Relaxed structures from a DFT study of these cases:
- interstitial O in HfN (Fm-3m)
- a neutral Hf vacancy in HfN (Fm-3m)
- O trapped at a vacancy of Hf in HfN (Fm-3m)
- a neutral N vacancy in HfN (Fm-3m)
- O trapped at a vacancy of N in HfN (Fm-3m)
- O migration by the interstitial mechanism in HfN (Fm-3m)

They can include metastable forms, forms that only their symmetry keeps from distorting, and reference structures, such as a clean host or a free molecule. Many lattices were held, and may come from another functional. Learned potentials proposed many of the starting structures, and made any amorphous part.

A supercell (64 Hf, 64 N and 1 O atoms), relaxed in r2SCAN:
129
Lattice="0 9.0231 9.0231 9.0231 0 9.0231 9.0231 9.0231 0" pbc="T T T"
N 2.084 2.084 2.084
N 4.684 4.684 2.086
N 6.778 6.778 2.249
N 9.013 9.013 2.249
O 3.386 3.386 3.387
Hf 4.537 4.537 4.538
N 6.747 4.513 4.513
Hf 9.025 4.513 4.513
N 4.512 6.747 4.513
Hf 6.776 6.776 4.513
N 9.025 6.764 4.512
Hf 11.275 6.761 4.516
Hf 4.513 9.025 4.514
N 6.764 9.025 4.512
Hf 9.013 9.013 4.513
N 11.275 9.038 4.518
Hf 6.76 11.275 4.516
N 9.038 11.275 4.518
Hf 11.255 11.256 4.531
N 4.684 2.085 4.685
N 2.085 4.684 4.685
N 4.512 4.513 6.748
N 11.274 11.274 6.747
N 6.778 2.248 6.779
Hf 6.776 4.513 6.777
N 9.025 4.511 6.765
Hf 11.275 4.515 6.761
N 2.248 6.778 6.779
Hf 4.513 6.776 6.777
N 6.771 6.771 6.772
Hf 9.021 6.77 6.771
N 11.273 6.762 6.763
N 4.511 9.025 6.765
Hf 6.77 9.021 6.771
N 9.02 9.021 6.768
Hf 11.28 9.014 6.777
N 13.541 9.014 6.778
Hf 4.515 11.275 6.761
N 6.762 11.273 6.763
Hf 9.013 11.281 6.777
Hf 13.537 11.272 6.805
N 9.014 13.541 6.778
Hf 11.272 13.537 6.805
N 9.013 2.248 9.014
Hf 4.513 4.513 9.025
N 6.764 4.511 9.026
Hf 9.013 4.513 9.014
N 11.274 4.517 9.039
N 4.511 6.764 9.026
Hf 6.77 6.77 9.022
N 9.02 6.767 9.021
Hf 11.281 6.777 9.014
N 13.541 6.777 9.014
N 2.248 9.013 9.014
Hf 4.512 9.013 9.014
N 6.767 9.02 9.021
Hf 9.019 9.02 9.021
N 11.277 9.026 9.027
Hf 13.535 9.032 9.033
N 15.785 9.026 9.027
N 4.517 11.275 9.039
Hf 6.777 11.281 9.014
N 9.026 11.277 9.027
Hf 11.277 11.277 9.025
N 13.533 11.283 9.039
Hf 15.782 11.278 9.03
N 6.777 13.542 9.015
Hf 9.032 13.535 9.033
N 11.282 13.533 9.039
N 9.026 15.785 9.027
Hf 11.278 15.782 9.03
Hf 6.76 4.515 11.276
N 9.038 4.517 11.276
Hf 11.255 4.531 11.256
N 11.274 6.747 11.275
Hf 4.515 6.761 11.276
N 6.762 6.762 11.274
Hf 9.013 6.777 11.282
Hf 13.537 6.804 11.273
N 4.517 9.038 11.275
Hf 6.777 9.013 11.282
N 9.026 9.026 11.278
Hf 11.277 9.024 11.278
N 13.533 9.038 11.283
Hf 15.782 9.03 11.279
Hf 4.53 11.255 11.256
N 6.747 11.274 11.275
Hf 9.024 11.277 11.278
N 11.285 11.286 11.286
Hf 13.542 11.271 11.272
N 15.778 11.282 11.283
Hf 18.011 11.277 11.278
Hf 6.804 13.537 11.273
N 9.038 13.533 11.283
Hf 11.271 13.542 11.272
N 13.529 13.529 11.283
Hf 9.029 15.782 11.279
N 11.282 15.778 11.283
Hf 11.277 18.011 11.277
N 9.014 6.777 13.542
Hf 11.272 6.804 13.538
N 6.777 9.014 13.542
Hf 9.032 9.032 13.536
N 11.282 9.038 13.534
Hf 6.804 11.272 13.538
N 9.038 11.283 13.534
Hf 11.271 11.271 13.543
N 13.529 11.282 13.53
N 11.282 13.529 13.53
Hf 13.541 13.541 13.542
N 15.779 13.53 13.53
Hf 18.009 13.537 13.538
N 13.529 15.779 13.53
Hf 15.783 15.784 13.534
Hf 13.537 18.009 13.538
N 9.026 9.026 15.786
Hf 11.278 9.03 15.783
Hf 9.029 11.278 15.783
N 11.282 11.282 15.779
N 13.529 13.53 15.78
Hf 15.783 13.533 15.784
Hf 13.532 15.784 15.784
N 15.787 15.787 15.788
Hf 18.036 15.796 15.796
Hf 15.795 18.036 15.796
Hf 11.277 11.277 18.012
Hf 13.537 13.537 18.01
Hf 15.795 15.796 18.037
Hf 18.037 18.037 18.038

A supercell (63 Hf, 64 N and 1 O atoms), relaxed in r2SCAN:
128
Lattice="0 9.0231 9.0231 9.0231 0 9.0231 9.0231 9.0231 0" pbc="T T T"
Hf 2.2 2.201 -0.001
Hf 6.857 6.857 0.006
O 8.121 8.121 0.905
Hf 9.015 6.855 2.168
Hf 6.855 9.015 2.168
N 2.263 2.263 2.257
N 4.511 4.511 2.255
N 6.687 6.687 2.334
N 9.185 9.185 2.564
N 4.514 2.251 4.508
N 2.251 4.515 4.508
Hf 4.512 4.512 4.511
N 6.77 4.514 4.51
N 4.514 6.77 4.51
Hf 6.782 6.782 4.524
N 9.028 6.765 4.47
Hf 11.274 6.774 4.516
N 6.765 9.029 4.47
N 11.298 9.031 4.527
Hf 6.774 11.274 4.516
N 9.031 11.298 4.527
Hf 11.284 11.284 4.524
Hf 9.01 9.01 4.602
N 13.516 9.031 6.745
N 9.031 13.516 6.745
N 6.763 2.262 6.759
N 4.517 4.517 6.772
Hf 6.773 4.513 6.772
N 9.022 4.495 6.771
Hf 11.274 4.504 6.77
N 2.262 6.763 6.759
Hf 4.512 6.773 6.772
N 6.768 6.768 6.769
Hf 9.031 6.762 6.775
N 11.281 6.757 6.767
Hf 13.531 6.773 6.772
N 4.494 9.023 6.771
Hf 6.762 9.031 6.775
N 9.022 9.022 6.813
Hf 11.266 9.015 6.775
Hf 4.504 11.274 6.77
N 6.757 11.281 6.767
Hf 9.015 11.267 6.775
N 11.27 11.27 6.773
Hf 13.521 11.285 6.762
Hf 6.772 13.531 6.772
Hf 11.284 13.521 6.762
N 15.482 9.177 8.863
N 9.177 15.483 8.863
Hf 6.804 2.238 9.005
N 9.016 2.328 9.031
Hf 4.52 4.52 9.021
N 6.772 4.503 9.024
N 11.279 4.49 9.019
Hf 13.538 4.515 9.021
Hf 9.026 4.567 9.022
Hf 2.238 6.804 9.005
N 4.503 6.772 9.024
Hf 6.758 6.758 9.015
N 9.012 6.788 9.032
Hf 11.268 6.76 9.018
N 13.578 6.765 9.017
N 2.328 9.016 9.031
Hf 4.567 9.027 9.022
N 6.788 9.013 9.032
Hf 9.017 9.017 9.029
N 11.231 9.021 9.024
Hf 13.441 9.012 9.034
N 9.021 11.231 9.024
N 4.49 11.279 9.02
Hf 6.76 11.269 9.018
Hf 11.27 11.271 9.024
N 13.52 11.296 9.017
Hf 9.012 13.442 9.034
N 11.296 13.52 9.017
N 6.765 13.578 9.017
Hf 9.04 2.24 11.241
Hf 2.24 9.04 11.241
Hf 6.773 4.515 11.277
N 9.018 4.5 11.274
Hf 11.269 4.516 11.274
Hf 4.515 6.773 11.277
N 6.773 6.773 11.272
Hf 9.032 6.756 11.288
N 11.276 6.769 11.275
Hf 13.519 6.781 11.264
N 4.499 9.019 11.274
Hf 6.756 9.032 11.288
N 9.013 9.014 11.258
Hf 11.271 9.023 11.285
N 13.575 9.03 11.278
Hf 4.516 11.269 11.274
N 6.769 11.277 11.275
Hf 9.023 11.271 11.285
N 11.275 11.275 11.286
Hf 13.531 11.273 11.27
N 15.8 11.254 11.266
Hf 6.781 13.519 11.264
Hf 11.272 13.531 11.27
N 13.535 13.535 11.273
N 9.03 13.575 11.278
N 11.254 15.8 11.266
Hf 9.024 4.524 13.521
Hf 6.768 6.769 13.534
N 9.021 6.772 13.545
Hf 11.272 6.769 13.53
Hf 4.524 9.024 13.521
N 6.772 9.021 13.545
Hf 9.024 9.024 13.479
N 11.275 9.023 13.549
Hf 13.535 9.022 13.531
Hf 6.769 11.272 13.53
N 9.023 11.275 13.549
Hf 11.275 11.275 13.542
N 13.535 11.274 13.534
Hf 9.022 13.535 13.531
N 11.274 13.535 13.535
Hf 13.53 13.53 13.538
N 15.793 13.533 13.535
N 13.533 15.793 13.535
N 9.013 9.013 15.718
Hf 9.04 6.808 15.805
Hf 6.808 9.04 15.805
Hf 11.224 9.023 15.842
Hf 9.023 11.225 15.842
N 11.273 11.273 15.797
N 13.531 13.531 15.792
N 15.801 15.801 15.816

A supercell (64 Hf, 63 N and 1 O atoms), relaxed in r2SCAN:
128
Lattice="0 9.0231 9.0231 9.0231 0 9.0231 9.0231 9.0231 0" pbc="T T T"
Hf 0 0 0
Hf 4.512 4.512 0.002
O 2.252 2.254 2.257
N 4.499 4.498 2.255
Hf 6.756 4.516 2.252
Hf 4.516 6.756 2.253
N 6.767 6.767 2.256
Hf 9.018 6.777 2.259
Hf 6.777 9.018 2.259
N 9.036 9.036 2.255
Hf 4.512 0.002 4.512
N 4.499 2.256 4.498
Hf 6.756 2.252 4.516
Hf 0.001 4.512 4.512
N 2.256 4.498 4.498
Hf 4.511 4.511 4.511
N 6.773 4.511 4.511
Hf 2.252 6.756 4.516
N 4.511 6.773 4.511
Hf 6.768 6.768 4.514
N 9.022 6.763 4.513
Hf 11.278 6.772 4.514
N 6.763 9.022 4.513
Hf 9.022 9.022 4.509
N 11.278 9.033 4.501
Hf 6.772 11.278 4.514
N 9.034 11.279 4.501
Hf 11.281 11.281 4.59
Hf 4.516 2.252 6.756
N 6.767 2.255 6.767
Hf 9.018 2.258 6.778
Hf 2.252 4.516 6.756
N 4.511 4.511 6.773
Hf 6.768 4.514 6.768
N 9.022 4.513 6.763
Hf 11.278 4.514 6.772
N 2.255 6.767 6.767
Hf 4.514 6.768 6.768
N 6.767 6.767 6.767
Hf 9.02 6.766 6.766
N 11.278 6.767 6.767
Hf 13.536 6.768 6.768
Hf 2.258 9.018 6.778
N 4.513 9.021 6.763
Hf 6.766 9.02 6.766
N 9.021 9.021 6.769
Hf 11.279 9.02 6.762
N 13.536 9.021 6.771
Hf 4.514 11.278 6.772
N 6.767 11.278 6.767
Hf 9.02 11.279 6.762
N 11.279 11.279 6.782
Hf 6.768 13.536 6.768
N 9.021 13.535 6.771
Hf 6.777 2.258 9.018
N 9.036 2.255 9.036
N 6.763 4.513 9.022
Hf 9.022 4.509 9.022
N 11.279 4.502 9.033
Hf 2.258 6.777 9.018
N 4.513 6.763 9.022
Hf 6.766 6.766 9.021
N 9.021 6.768 9.022
Hf 11.279 6.762 9.02
N 13.535 6.771 9.021
N 2.255 9.035 9.036
Hf 4.509 9.022 9.022
N 6.768 9.021 9.022
Hf 9.028 9.028 9.028
N 11.282 9.019 9.019
Hf 13.53 9.025 9.025
N 15.784 9.023 9.023
N 4.502 11.278 9.032
Hf 6.762 11.279 9.02
N 9.019 11.282 9.019
Hf 11.274 11.274 9.011
N 13.537 11.278 9.02
N 6.771 13.535 9.021
Hf 9.025 13.531 9.025
N 11.278 13.537 9.02
Hf 13.532 13.532 9.026
N 9.023 15.784 9.023
Hf 6.772 4.514 11.278
N 9.033 4.501 11.278
Hf 11.28 4.589 11.28
Hf 4.514 6.772 11.278
N 6.767 6.767 11.278
Hf 9.02 6.762 11.279
N 11.279 6.782 11.28
N 4.501 9.032 11.279
Hf 6.762 9.02 11.279
N 9.019 9.019 11.282
Hf 11.275 9.011 11.274
N 13.537 9.02 11.279
Hf 4.589 11.281 11.28
N 6.782 11.279 11.28
Hf 9.011 11.274 11.275
N 11.278 11.278 11.279
Hf 13.546 11.283 11.283
N 15.774 11.277 11.277
Hf 17.966 11.277 11.276
N 9.02 13.537 11.278
Hf 11.283 13.546 11.283
N 13.538 13.538 11.275
N 11.277 15.775 11.278
Hf 11.277 17.968 11.276
Hf 6.768 6.768 13.537
N 9.021 6.771 13.535
N 6.771 9.021 13.535
Hf 9.025 9.025 13.531
N 11.278 9.02 13.537
Hf 13.532 9.026 13.532
N 9.02 11.278 13.537
Hf 11.283 11.282 13.546
N 13.538 11.275 13.539
Hf 9.026 13.532 13.532
N 11.275 13.538 13.539
Hf 13.529 13.529 13.529
N 15.788 13.535 13.536
N 13.536 15.788 13.536
N 9.023 9.023 15.784
N 11.277 11.277 15.775
N 13.535 13.536 15.789
N 15.79 15.79 15.79
Hf 18.043 15.789 15.789
Hf 15.789 18.043 15.789
Hf 11.277 11.278 17.969
Hf 15.789 15.789 18.043
